Relaxed crystal structures

NaCdSn (Imm2), relaxed in r2SCAN:
{"group": "Imm2", "cell": {"a": 4.939, "b": 7.355, "c": 8.591}, "sites": [["Na", "2a", 0, 0, 0], ["Na", "2b", 0, 0.5, 0.063], ["Cd", "4d", 0, 0.2252, 0.3699], ["Sn", "4d", 0, 0.2942, 0.6996]]}

NaZnGe (Imm2), relaxed in r2SCAN:
{"group": "Imm2", "cell": {"a": 4.391, "b": 6.96, "c": 7.586}, "sites": [["Na", "2a", 0, 0, 0], ["Na", "2b", 0, 0.5, 0.086], ["Zn", "4d", 0, 0.2128, 0.3823], ["Ge", "4d", 0, 0.3081, 0.7116]]}

NaZnGa (Imm2), relaxed in r2SCAN:
{"group": "Imm2", "cell": {"a": 4.442, "b": 7.293, "c": 7.353}, "sites": [["Na", "2a", 0, 0, 0], ["Na", "2b", 0, 0.5, 0.132], ["Zn", "4d", 0, 0.1851, 0.4042], ["Ga", "4d", 0, 0.3205, 0.7291]]}

NaAgAs (Imm2), relaxed in r2SCAN:
{"group": "Imm2", "cell": {"a": 4.598, "b": 6.688, "c": 7.919}, "sites": [["Na", "2a", 0, 0, 0], ["Na", "2b", 0, 0.5, 0.0608], ["Ag", "4d", 0, 0.2273, 0.3684], ["As", "4d", 0, 0.3065, 0.699]]}

NaMgSn (Imm2), relaxed in r2SCAN:
{"group": "Imm2", "cell": {"a": 4.993, "b": 7.394, "c": 8.608}, "sites": [["Na", "2a", 0, 0, 0], ["Na", "2b", 0, 0.5, 0.0401], ["Mg", "4d", 0, 0.2368, 0.3561], ["Sn", "4d", 0, 0.2882, 0.6895]]}

LiZnGe (Imm2), relaxed in r2SCAN:
{"group": "Imm2", "cell": {"a": 4.254, "b": 6.27, "c": 7.395}, "sites": [["Li", "2a", 0, 0, 0], ["Li", "2b", 0, 0.5, 0.0391], ["Zn", "4d", 0, 0.2511, 0.3561], ["Ge", "4d", 0, 0.2901, 0.689]]}
